Relaxed structures: Fm-3m Al(100) on Pnma CaZrO3(010)

4 cells of Al(100) on 1 of CaZrO3(010), with [01-1] along [001]; the film is strained by +2.5% and −0.9% in the plane and −0.7% along its normal. The learned potential PET-MAD placed the film on the substrate, for up to three pairs of terminations. DFT then relaxed up to 6 Å on each side of the interface, with the rest of the substrate held and the rest of the film rigid, and the same atoms of each slab alone.

The interface (Al24Ca10O30Zr10), relaxed in r2SCAN+rVV10:
74
Lattice="5.572 0 0 0 5.7655 0 0 0 44.8" pbc="T T F"
O 3.321 2.58 7.21
O 5.037 5.459 7.211
Ca 2.929 0.346 7.389
Ca 5.432 3.229 7.39
O 1.045 1.763 8.73
O 1.741 4.645 8.728
Zr 0.021 0.01 9.146
Zr 2.767 2.892 9.146
O 3.823 1.065 9.569
O 4.538 3.946 9.566
O 0.596 0.247 11.188
Ca 5.514 2.579 11.194
O 2.19 3.131 11.188
Ca 2.843 5.461 11.194
O 3.882 1.151 12.718
O 4.475 4.034 12.718
Zr 0 0 13.172
Zr 2.786 2.883 13.172
O 1.096 1.732 13.626
O 1.69 4.615 13.626
Ca 2.711 0.302 15.172
O 3.383 2.644 15.172
Ca 0.075 3.185 15.172
O 4.975 5.527 15.172
O 1.096 1.732 16.717
O 1.69 4.615 16.717
Zr 0 0 17.172
Zr 2.786 2.883 17.172
O 3.882 1.151 17.626
O 4.475 4.034 17.626
O 0.597 0.239 19.171
Ca 5.497 2.581 19.171
O 2.189 3.122 19.171
Ca 2.861 5.464 19.171
O 3.874 1.144 20.727
O 4.484 4.027 20.726
Zr 0.004 0 21.165
Zr 2.782 2.883 21.165
O 1.085 1.748 21.577
O 1.702 4.631 21.577
Ca 2.73 0.28 23.128
Ca 0.057 3.163 23.129
O 3.397 2.655 23.185
O 4.962 5.537 23.185
O 1.222 1.593 24.474
O 1.566 4.476 24.475
Zr 0.095 0.023 25.132
Zr 2.692 2.906 25.132
O 3.998 1.241 25.628
O 4.362 4.124 25.628
Al 4.095 1.297 27.473
Al 4.265 4.18 27.473
Al 1.319 1.372 27.744
Al 1.47 4.255 27.744
Al 2.787 2.788 29.637
Al 5.534 2.794 29.582
Al 0.003 5.671 29.638
Al 2.827 5.677 29.582
Al 1.402 1.345 31.69
Al 4.192 1.353 31.691
Al 1.388 4.227 31.69
Al 4.171 4.236 31.691
Al 0.002 2.79 33.71
Al 2.788 2.79 33.71
Al 0.002 5.673 33.71
Al 2.788 5.673 33.71
Al 1.392 1.349 35.71
Al 4.178 1.349 35.71
Al 1.392 4.232 35.71
Al 4.178 4.232 35.71
Al 2.784 2.788 37.728
Al 5.57 2.788 37.728
Al 2.784 5.67 37.728
Al 5.57 5.67 37.728

The strained slab of Fm-3m Al(100) alone (Al24), relaxed in r2SCAN+rVV10:
24
Lattice="5.572 0 0 0 5.7655 0 0 0 24" pbc="T T F"
Al 1.406 1.323 6.881
Al 4.192 1.323 6.881
Al 1.406 4.206 6.881
Al 4.192 4.206 6.881
Al 0.013 2.765 8.889
Al 2.799 2.765 8.889
Al 0.013 5.647 8.889
Al 2.799 5.647 8.889
Al 1.407 1.323 10.959
Al 4.193 1.323 10.959
Al 1.407 4.206 10.959
Al 4.193 4.206 10.959
Al 0.015 2.765 13.005
Al 2.801 2.765 13.005
Al 0.015 5.647 13.005
Al 2.801 5.647 13.005
Al 1.404 1.323 15.005
Al 4.19 1.323 15.005
Al 1.404 4.206 15.005
Al 4.19 4.206 15.005
Al 0.011 2.762 17.023
Al 2.797 2.762 17.023
Al 0.011 5.645 17.023
Al 2.797 5.645 17.023

The interface (Al24Ca10O30Zr10), relaxed in r2SCAN+rVV10:
74
Lattice="5.572 0 0 0 5.7655 0 0 0 44.8" pbc="T T F"
O 3.847 1.101 6.958
O 4.512 3.982 6.956
Zr 5.446 0.007 7.381
Zr 2.91 2.891 7.381
O 1.19 1.575 7.737
O 1.596 4.459 7.737
Ca 2.647 0.253 9.176
Ca 0.138 3.135 9.178
O 3.409 2.646 9.293
O 4.949 5.529 9.293
O 1.104 1.714 10.817
O 1.682 4.597 10.816
Zr 2.782 2.864 11.3
Zr 0.004 5.747 11.302
O 3.882 1.151 11.745
O 4.475 4.034 11.745
O 0.597 0.239 13.29
Ca 5.497 2.581 13.29
O 2.189 3.122 13.29
Ca 2.861 5.464 13.29
O 3.882 1.151 14.836
O 4.475 4.034 14.836
Zr 0 0 15.29
Zr 2.786 2.883 15.29
O 1.096 1.732 15.744
O 1.69 4.615 15.744
Ca 2.711 0.302 17.289
O 3.383 2.644 17.289
Ca 0.075 3.185 17.289
O 4.975 5.527 17.289
O 1.096 1.732 18.835
O 1.69 4.615 18.835
Zr 0 0 19.289
Zr 2.786 2.883 19.289
O 3.882 1.151 19.743
O 4.475 4.034 19.743
O 0.593 0.239 21.28
Ca 5.512 2.579 21.269
O 2.192 3.122 21.28
Ca 2.845 5.462 21.268
O 3.85 1.102 22.864
O 4.506 3.985 22.864
Zr 5.571 0.001 23.294
Zr 2.785 2.884 23.294
O 1.097 1.712 23.709
O 1.687 4.595 23.709
Ca 2.777 0.314 25.108
Ca 0.007 3.196 25.108
O 3.314 2.646 25.296
O 5.041 5.529 25.296
Al 3.087 2.774 27.171
Al 5.266 5.655 27.172
Al 0.284 2.588 27.982
Al 2.493 5.467 27.981
Al 4.16 1.162 29.723
Al 4.186 4.044 29.725
Al 1.376 1.131 29.956
Al 1.398 4.014 29.958
Al 2.792 2.581 31.866
Al 5.534 2.582 31.91
Al 2.811 5.465 31.91
Al 5.553 5.465 31.866
Al 1.387 1.141 33.944
Al 4.173 1.141 33.944
Al 1.387 4.024 33.944
Al 4.173 4.024 33.944
Al 2.776 2.583 35.944
Al 5.562 2.583 35.944
Al 2.776 5.465 35.944
Al 5.562 5.465 35.944
Al 1.383 1.138 37.962
Al 4.169 1.138 37.962
Al 1.383 4.021 37.962
Al 4.169 4.021 37.962
